Relaxed point defects in Ge4SiSe6 (Cc)

Each is one defect in a periodic cell, named by the atoms that it adds and removes. Nearby atoms may have rearranged, and its site needn't be the most stable one. Unless it was free, the lattice is the bulk crystal's, which may come from another functional.

One Se vacancy (Ge24Se35Si6), relaxed in r2SCAN+rVV10:
65
Lattice="7.4518 0 -10.8039 15.5605 10.3501 -10.8572 15.5605 -10.3501 -10.8572" pbc="T T T"
Se 31.934 3.215 -27.218
Se 31.163 -3.68 -27.083
Ge 30.796 1.26 -25.639
Se 28.336 1.839 -25.329
Se 30.022 -1.532 -24.353
Ge 28.233 4.089 -23.983
Ge 26.846 -1.782 -23.295
Se 25.612 2.506 -22.457
Ge 23.471 4.027 -21.751
Se 24.789 -1.167 -21.703
Se 24.533 -5.005 -21.569
Se 24.015 8.763 -21.649
Se 28.062 -3.146 -21.475
Se 28.437 0.114 -21.53
Si 27.35 2.032 -21.039
Si 26.65 -4.806 -20.727
Se 21.893 -3.207 -19.831
Se 24.645 5.088 -19.825
Ge 27.297 -1.329 -19.743
Ge 24.275 2.842 -18.948
Se 26.775 1.859 -18.829
Ge 20.736 -0.846 -18.59
Ge 21.084 6.058 -18.584
Ge 23.039 -5.015 -18.45
Se 20.464 1.925 -18.453
Se 18.536 5.691 -18.452
Se 21.245 8.59 -18.162
Ge 21.2 -8.055 -18.142
Se 20.891 -5.733 -17.424
Se 23.282 -0.136 -16.957
Se 16.018 -3.509 -16.489
Ge 19.5 3.002 -16.38
Ge 18.837 -4.128 -16.285
Se 20.181 -1.79 -16.276
Se 16.457 -0.119 -16.185
Se 20.975 5.158 -16.203
Se 16.039 3.349 -15.966
Ge 19.972 9.252 -16.036
Si 22.429 -1.855 -15.765
Si 15.102 -5.386 -15.635
Si 15.076 1.463 -15.251
Ge 14.617 4.928 -14.579
Ge 15.643 -1.988 -14.481
Se 13.24 -2.039 -14.241
Se 19.143 -4.137 -13.806
Se 15.139 -5.64 -13.396
Ge 16.885 7.995 -13.273
Se 15.09 1.173 -13.009
Ge 17.442 0.387 -12.939
Se 16.542 5.491 -12.937
Ge 18.093 -6.24 -12.8
Se 10.388 0.893 -12.755
Ge 16.403 -9.409 -11.482
Se 11.501 -3.589 -11.479
Ge 15.59 -2.917 -11.373
Ge 12.211 0.043 -11.368
Se 12.08 3.758 -10.921
Se 13.355 -6.671 -10.552
Si 10.779 -1.69 -10.471
Ge 11.517 1.707 -9.584
Ge 12.104 -4.648 -9.309
Se 9.121 1.859 -9.091
Se 10.779 -1.773 -8.139
Ge 8.519 -0.434 -7.954
Se 5.351 1.362 -4.942

Fe in place of one Si atom (FeGe24Se36Si5, charge -2, atomic moments summing to 3.6 μB), loosely relaxed in r2SCAN+rVV10:
66
Lattice="7.4518 0 -10.8039 8.1087 10.3501 -0.0533 8.1087 -10.3501 -0.0533" pbc="T T T"
Ge 15.592 -9.803 -10.757
Ge 15.515 -2.949 -10.847
Se 12.093 -3.292 -10.676
Ge 15.385 3.643 -10.741
Se 16.853 -5.178 -10.594
Se 20.321 -3.162 -10.625
Se 12.018 0.237 -10.642
Se 20.37 0.228 -10.613
Se 20.185 3.796 -10.595
Se 8.686 -1.859 -10.472
Se 16.94 1.509 -10.448
Si 19.073 -4.979 -9.999
Si 10.885 -1.58 -9.895
Si 19.12 1.915 -9.836
Ge 19.437 -1.408 -8.9
Ge 11.351 2.036 -8.914
Ge 11.235 -4.819 -8.832
Se 16.244 -2.127 -8.551
Se 8.481 1.481 -8.617
Se 16.151 4.6 -8.592
Ge 13.648 -0.968 -7.918
Se 10.876 -1.402 -7.654
Se 13.77 1.545 -7.699
Se 10.923 5.485 -7.703
Ge 13.562 -7.635 -7.559
Ge 16.152 -4.473 -7.597
Se 19.154 2.221 -7.606
Ge 16.243 2.275 -7.636
Ge 13.461 6.093 -7.554
Ge 8.344 -0.791 -7.454
Se 13.408 8.697 -7.332
Se 13.405 -4.986 -7.22
Ge 11.976 10.071 -5.589
Ge 11.879 -3.767 -5.424
Se 8.256 -3.627 -5.364
Se 13.334 -1.537 -5.337
Ge 11.748 2.707 -5.349
Se 9.174 3.404 -5.34
Se 16.659 -3.708 -5.168
Se 16.728 -0.136 -5.219
Se 5.347 1.885 -5.166
Se 13.04 5.117 -5.194
Se 16.529 3.202 -5.114
Se 8.982 -0.203 -5.024
Si 15.46 -1.86 -4.553
Si 15.246 5.002 -4.507
Fe 7.642 1.796 -4.37
Ge 7.657 -1.845 -3.627
Ge 7.78 4.572 -3.632
Ge 15.638 1.401 -3.513
Se 4.39 -1.316 -3.328
Se 12.542 -4.61 -3.209
Se 12.209 2.236 -2.996
Ge 4.522 0.948 -2.385
Se 15.351 -2.041 -2.303
Ge 9.633 -6.119 -2.218
Se 7.105 -5.484 -2.205
Ge 12.409 -2.341 -2.248
Ge 12.137 4.571 -2.198
Ge 9.668 0.633 -2.121
Se 7.18 1.195 -2.064
Ge 9.717 7.636 -2.116
Se 9.565 -8.708 -1.845
Se 9.719 -1.982 -1.781
Se 9.485 4.989 -1.703
Se 4.536 3.6 -0.037

Fe in place of one Si atom (FeGe24Se36Si5, atomic moments summing to 3.6 μB), loosely relaxed in r2SCAN+rVV10:
66
Lattice="7.4518 0 -10.8039 8.1087 10.3501 -0.0533 8.1087 -10.3501 -0.0533" pbc="T T T"
Se 12.224 -3.277 -10.692
Se 12.261 3.668 -10.705
Se 16.999 -5.309 -10.619
Se 20.337 -3.095 -10.564
Se 20.46 0.218 -10.62
Se 17.018 1.485 -10.579
Se 20.262 3.775 -10.586
Se 8.845 -1.902 -10.537
Se 12.177 0.322 -10.518
Si 11.03 -1.557 -9.9
Si 19.168 1.896 -9.893
Si 11.074 5.387 -9.892
Ge 11.273 -4.794 -8.882
Ge 19.397 -1.317 -8.898
Ge 11.305 2.151 -8.893
Se 16.111 4.622 -8.709
Se 16.155 -2.236 -8.64
Se 8.246 1.281 -8.607
Ge 16.112 -4.528 -7.668
Se 10.975 -1.447 -7.65
Se 19.028 2.1 -7.656
Ge 16.112 2.375 -7.695
Ge 8.197 -0.966 -7.551
Ge 13.516 -0.74 -7.572
Se 10.989 5.541 -7.646
Ge 13.457 -7.628 -7.487
Ge 13.489 6.277 -7.459
Se 13.374 -5.025 -7.185
Se 13.367 1.85 -7.186
Se 13.281 8.873 -7.089
Se 8.688 3.281 -5.454
Ge 11.825 -3.86 -5.374
Se 8.379 -3.662 -5.377
Se 16.614 -0.184 -5.393
Ge 11.753 3.03 -5.434
Se 16.643 -3.734 -5.252
Ge 11.857 10.167 -5.329
Se 13.25 -1.612 -5.172
Se 16.585 3.172 -5.237
Se 8.815 -0.299 -5.112
Se 13.148 5.29 -5.115
Se 5.144 2.012 -5.032
Si 15.452 -1.914 -4.555
Fe 7.428 1.568 -4.505
Si 15.362 4.974 -4.518
Ge 7.623 4.723 -3.668
Ge 7.662 -1.989 -3.605
Ge 15.721 1.387 -3.6
Se 12.342 2.196 -3.18
Se 12.518 -4.65 -3.136
Se 4.375 -1.162 -3.116
Se 15.422 -2.109 -2.312
Ge 9.795 -6.167 -2.233
Se 7.238 -5.637 -2.23
Ge 12.404 -2.351 -2.215
Ge 9.776 0.656 -2.237
Ge 4.344 1.124 -2.164
Se 7.26 1.318 -2.186
Ge 12.286 4.497 -2.236
Ge 9.813 7.578 -2.193
Se 9.704 -8.787 -1.878
Se 9.594 4.925 -1.898
Se 9.699 -1.973 -1.847
Ge 8.175 -9.958 -0.062
Ge 8.094 -3.111 -0.092
Ge 8.088 3.639 -0.14

Fe in place of one Si atom (FeGe24Se36Si5, charge +2, atomic moments summing to 3.7 μB), loosely relaxed in r2SCAN+rVV10:
66
Lattice="7.4518 0 -10.8039 8.1087 10.3501 -0.0533 8.1087 -10.3501 -0.0533" pbc="T T T"
Se 17.125 -5.133 -10.788
Se 12.286 3.615 -10.808
Ge 15.444 3.746 -10.83
Se 12.342 -3.331 -10.711
Se 8.958 -1.881 -10.648
Se 20.563 -3.133 -10.481
Se 20.542 0.222 -10.548
Se 12.281 0.271 -10.55
Se 17.028 1.513 -10.454
Se 20.282 3.75 -10.541
Si 11.183 5.38 -9.95
Si 11.12 -1.605 -9.948
Si 19.229 1.87 -9.81
Ge 11.312 2.117 -8.988
Ge 11.269 -4.762 -8.887
Ge 19.438 -1.372 -8.931
Se 16.056 -2.274 -8.7
Se 8.278 1.233 -8.62
Se 15.913 4.635 -8.551
Ge 15.963 -4.585 -7.755
Se 10.942 -1.522 -7.694
Se 11.004 5.381 -7.693
Ge 8.178 -1.038 -7.63
Ge 13.464 -0.763 -7.609
Se 18.993 2.126 -7.599
Ge 15.952 2.349 -7.595
Ge 13.397 -7.603 -7.449
Ge 13.469 6.127 -7.364
Se 13.261 -4.981 -7.125
Se 13.277 1.8 -7.129
Se 13.229 8.843 -7.066
Ge 11.441 2.951 -5.538
Se 8.564 3.347 -5.497
Se 16.625 -3.744 -5.371
Se 16.844 -0.203 -5.416
Ge 11.822 -3.698 -5.281
Se 8.737 -0.293 -5.265
Ge 3.847 -0.221 -5.296
Se 8.244 -3.675 -5.218
Se 13.326 -1.499 -5.154
Se 16.584 3.184 -5.241
Se 5.054 2.019 -4.984
Se 13.06 5.093 -5.048
Fe 7.371 1.546 -4.676
Si 15.545 -1.875 -4.637
Si 15.28 4.895 -4.404
Ge 7.619 4.84 -3.681
Ge 7.649 -1.848 -3.587
Ge 15.908 1.316 -3.618
Se 4.438 -1.203 -3.152
Se 12.568 -4.556 -3.098
Se 11.66 1.906 -3.009
Se 15.526 -2.087 -2.387
Ge 9.809 -6.126 -2.346
Se 7.438 1.427 -2.299
Ge 9.924 7.647 -2.282
Ge 4.355 1.091 -2.159
Se 7.22 -5.856 -2.148
Ge 12.715 -2.274 -2.148
Ge 12.036 4.348 -2.12
Se 9.922 -1.608 -2.004
Ge 9.722 0.796 -1.958
Se 9.83 -8.754 -1.864
Se 9.577 5.059 -1.78
Ge 8.169 -2.963 -0.207
Ge 8.248 -9.95 -0.089

Fe in place of one Si atom (FeGe24Se36Si5, charge -1, atomic moments summing to 4.4 μB), loosely relaxed in r2SCAN+rVV10:
66
Lattice="7.4518 0 -10.8039 8.1087 10.3501 -0.0533 8.1087 -10.3501 -0.0533" pbc="T T T"
Ge 15.619 -9.919 -10.841
Ge 15.594 -3.064 -10.84
Se 12.194 3.625 -10.793
Se 20.324 0.23 -10.696
Se 16.974 -5.298 -10.609
Se 12.254 -3.292 -10.648
Se 20.354 -3.137 -10.598
Se 12.225 0.271 -10.588
Se 20.232 3.773 -10.565
Se 8.866 -1.853 -10.536
Se 16.929 1.556 -10.525
Si 11.058 -1.556 -9.897
Si 19.099 1.915 -9.87
Si 11.066 5.356 -9.921
Ge 19.44 -1.36 -8.935
Ge 11.352 2.078 -8.946
Ge 11.293 -4.789 -8.843
Se 16.291 -2.235 -8.591
Se 8.309 1.324 -8.601
Se 16.047 4.639 -8.604
Se 11.002 -1.388 -7.657
Ge 13.582 -0.81 -7.666
Se 11.013 5.466 -7.681
Ge 13.461 -7.62 -7.562
Ge 16.202 -4.536 -7.633
Ge 8.215 -0.954 -7.579
Se 19.054 2.147 -7.636
Ge 16.076 2.344 -7.634
Ge 13.591 6.201 -7.431
Se 13.488 1.769 -7.305
Se 13.451 8.88 -7.328
Se 13.384 -5.013 -7.168
Ge 11.941 10.064 -5.542
Ge 11.807 -3.816 -5.402
Se 8.116 -3.639 -5.399
Ge 11.693 2.897 -5.429
Se 16.667 -0.142 -5.288
Se 8.805 3.372 -5.301
Se 16.697 -3.698 -5.217
Se 13.296 -1.607 -5.218
Se 16.504 3.192 -5.16
Se 8.73 -0.337 -5.116
Se 5.167 1.939 -5.137
Se 13.011 5.196 -5.111
Si 15.477 -1.887 -4.54
Fe 7.469 1.603 -4.507
Si 15.222 4.957 -4.467
Ge 7.535 -1.948 -3.554
Ge 7.664 4.795 -3.593
Ge 15.676 1.378 -3.515
Se 4.556 -1.283 -3.3
Se 12.465 -4.636 -3.172
Se 12.241 2.216 -3.104
Se 15.412 -2.12 -2.298
Ge 4.523 0.995 -2.323
Ge 9.719 -6.164 -2.237
Se 7.168 -5.557 -2.175
Ge 12.36 -2.346 -2.211
Se 7.259 1.355 -2.166
Ge 12.239 4.529 -2.206
Ge 9.806 7.637 -2.191
Ge 9.77 0.66 -2.145
Se 9.668 -8.783 -1.875
Se 9.729 -1.971 -1.802
Se 9.588 5.04 -1.787
Ge 8 3.734 -0.056

Fe in place of one Si atom (FeGe24Se36Si5, charge +1, atomic moments summing to 3 μB), loosely relaxed in r2SCAN+rVV10:
66
Lattice="7.4518 0 -10.8039 8.1087 10.3501 -0.0533 8.1087 -10.3501 -0.0533" pbc="T T T"
Ge 15.607 -10.042 -10.784
Se 17.029 -5.2 -10.673
Se 20.462 0.245 -10.708
Se 17.031 1.616 -10.675
Se 12.215 3.608 -10.746
Se 12.343 -3.269 -10.627
Se 20.449 -3.134 -10.573
Se 20.354 3.777 -10.572
Se 8.889 -1.963 -10.506
Se 12.196 0.277 -10.506
Si 11.064 -1.593 -9.864
Si 19.187 1.923 -9.927
Si 11.114 5.384 -9.926
Ge 19.46 -1.314 -8.975
Ge 11.331 -4.808 -8.878
Ge 11.284 2.112 -8.915
Se 16.166 -2.204 -8.619
Se 8.193 1.256 -8.564
Se 16.007 4.604 -8.593
Ge 16.114 -4.514 -7.69
Se 19.007 2.072 -7.691
Se 10.997 5.495 -7.681
Se 10.932 -1.435 -7.621
Ge 13.471 -0.784 -7.58
Ge 16.037 2.327 -7.645
Ge 13.442 -7.681 -7.521
Ge 8.129 -1.017 -7.524
Ge 13.494 6.2 -7.485
Se 13.361 -5.069 -7.172
Se 13.331 8.885 -7.181
Se 13.332 1.793 -7.127
Ge 11.81 -3.878 -5.37
Se 8.339 -3.673 -5.366
Ge 11.716 2.999 -5.383
Se 16.684 -3.705 -5.276
Ge 3.874 -0.233 -5.323
Se 16.661 -0.168 -5.325
Se 8.757 3.299 -5.316
Se 13.259 -1.636 -5.168
Se 16.556 3.133 -5.212
Se 8.746 -0.31 -5.121
Se 5.178 1.984 -5.069
Se 13.117 5.248 -5.12
Si 15.472 -1.905 -4.569
Si 15.335 4.95 -4.521
Fe 7.452 1.585 -4.38
Ge 7.708 -1.999 -3.565
Ge 15.642 1.366 -3.569
Ge 7.713 4.828 -3.617
Se 4.641 -1.286 -3.226
Se 12.46 -4.712 -3.131
Se 12.244 2.195 -3.097
Ge 9.754 0.845 -2.353
Se 15.427 -2.139 -2.323
Ge 9.761 -6.238 -2.217
Se 7.221 -5.615 -2.23
Ge 12.495 -2.406 -2.221
Ge 4.497 0.985 -2.206
Ge 12.33 4.537 -2.185
Ge 9.835 7.678 -2.197
Se 7.101 1.411 -2.069
Se 9.837 -1.786 -1.851
Se 9.549 -8.819 -1.8
Se 9.668 5.081 -1.838
Ge 8.208 -2.958 -0.128
Ge 8.081 3.766 -0.092

Fe in place of one Si atom (FeGe24Se36Si5, charge -3, atomic moments summing to 1.1 μB), relaxed in r2SCAN+rVV10:
66
Lattice="7.4518 0 -10.8039 8.1087 10.3501 -0.0533 8.1087 -10.3501 -0.0533" pbc="T T T"
Ge 15.809 -1.866 -10.779
Se 12.425 -3.217 -10.655
Ge 15.417 -10.285 -10.587
Se 20.272 -3.248 -10.622
Ge 15.189 3.762 -10.644
Se 16.822 1.745 -10.437
Se 20.186 3.813 -10.394
Se 8.879 -2.196 -10.295
Se 20.216 0.282 -10.179
Si 18.66 -4.812 -10.14
Si 11.079 -1.548 -9.973
Si 18.982 2.052 -9.545
Ge 10.912 1.897 -9.128
Ge 11.338 -4.615 -8.779
Ge 19.577 -1.609 -8.631
Se 16.982 -1.417 -8.559
Se 8.349 1.327 -8.631
Se 15.97 4.72 -8.454
Se 14.345 8.684 -8.031
Ge 13.92 -0.827 -7.934
Se 10.579 5.372 -7.859
Se 11.336 -1.132 -7.757
Ge 16.391 -3.871 -7.749
Se 13.713 1.632 -7.749
Ge 13.48 -7.376 -7.534
Ge 16.067 2.281 -7.493
Ge 8.633 -0.949 -7.404
Se 19.041 2.515 -7.335
Ge 14.037 6.156 -7.334
Se 13.299 -4.876 -7.085
Ge 4.739 -0.291 -6.48
Se 7.569 -3.801 -5.375
Ge 11.821 -3.466 -5.425
Se 13.613 -1.486 -5.361
Se 6.031 1.758 -5.305
Se 9.4 3.051 -5.201
Se 12.682 4.536 -5.157
Se 8.737 6.57 -5.21
Ge 11.754 2.145 -5.081
Se 8.859 -0.535 -4.951
Se 17.003 -0.146 -5.033
Se 16.363 3.124 -4.974
Si 15.747 -1.963 -4.592
Si 14.814 4.707 -4.404
Se 4.755 -1.506 -4.324
Fe 8.125 1.539 -3.798
Ge 15.444 1.182 -3.581
Ge 7.217 -1.719 -3.446
Ge 7.872 3.905 -3.45
Ge 4.519 0.888 -3.333
Se 12.258 -4.396 -3.206
Se 12.072 1.918 -2.53
Se 15.522 -2.206 -2.328
Ge 12.554 -2.179 -2.165
Ge 9.744 1.168 -2.226
Se 6.742 -5.599 -2.125
Se 6.707 0.713 -2.124
Ge 12.119 4.464 -2.055
Ge 9.496 -6.309 -2.013
Ge 9.798 7.397 -2
Se 9.004 -8.795 -1.656
Se 10.059 -1.272 -1.726
Se 9.431 4.867 -1.477
Se 3.619 3.607 -0.347
Se 4.062 0.362 -0.223
Se 9.089 -4.405 -0.079

Fe in place of one Si atom (FeGe24Se36Si5, charge -4), loosely relaxed in r2SCAN+rVV10:
66
Lattice="7.4518 0 -10.8039 8.1087 10.3501 -0.0533 8.1087 -10.3501 -0.0533" pbc="T T T"
Se 20.045 3.776 -10.808
Ge 15.532 -9.309 -10.691
Se 19.823 -3.2 -10.558
Se 20.362 0.058 -10.588
Se 17.038 1.449 -10.577
Se 16.388 8.894 -10.554
Ge 15.067 -3.344 -10.442
Ge 15.366 3.471 -10.376
Se 16.575 -5.42 -10.221
Si 10.534 -1.533 -10.152
Si 19.18 1.85 -9.889
Si 18.853 -5.092 -9.781
Ge 11.545 1.912 -9.014
Ge 11.112 -4.927 -8.929
Ge 19.399 -1.469 -8.738
Se 8.808 1.822 -8.659
Se 16.647 4.764 -8.611
Se 16.149 -2.315 -8.41
Ge 13.891 -0.859 -8.225
Se 14.185 1.69 -8.028
Se 10.882 -1.45 -7.947
Ge 13.99 -7.837 -7.743
Ge 13.492 5.783 -7.729
Se 19.443 2.109 -7.642
Se 11.004 5.199 -7.499
Se 13.522 8.373 -7.499
Ge 8.601 -0.392 -7.378
Ge 16.66 2.451 -7.436
Ge 16.154 -4.632 -7.218
Se 13.708 -5.368 -7.14
Se 13.512 -1.35 -5.733
Ge 11.909 -3.621 -5.55
Ge 11.294 2.239 -5.558
Ge 4.467 -0.58 -5.508
Se 6.274 1.212 -5.478
Se 9.93 0.085 -5.271
Se 13.443 5.046 -5.341
Se 16.956 0.102 -5.204
Se 8.41 -3.025 -5.076
Se 9.056 3.226 -5.083
Se 8.899 -6.683 -5.015
Se 16.66 -3.57 -4.935
Si 15.541 -1.612 -4.711
Si 7.387 -4.976 -4.438
Fe 8.277 1.124 -3.871
Ge 15.777 1.798 -3.712
Ge 7.74 -1.181 -3.465
Ge 7.255 3.545 -3.364
Se 12.107 -3.95 -3.275
Se 5.322 -1.681 -3.338
Se 12.042 2.166 -3.078
Ge 4.579 0.728 -2.657
Se 15.037 -1.594 -2.487
Ge 10.048 0.737 -2.439
Ge 11.495 4.505 -2.337
Se 7.061 -5.388 -2.24
Ge 9.096 7.549 -2.134
Ge 9.566 -5.875 -1.941
Ge 11.41 -1.614 -1.944
Se 6.879 1.484 -1.924
Se 9.494 -8.464 -1.85
Se 8.934 4.759 -1.635
Se 8.908 -2.042 -1.371
Se 3.857 -3.437 -0.223
Se 4.439 0.133 -0.116
Se 4.338 3.633 -0.074
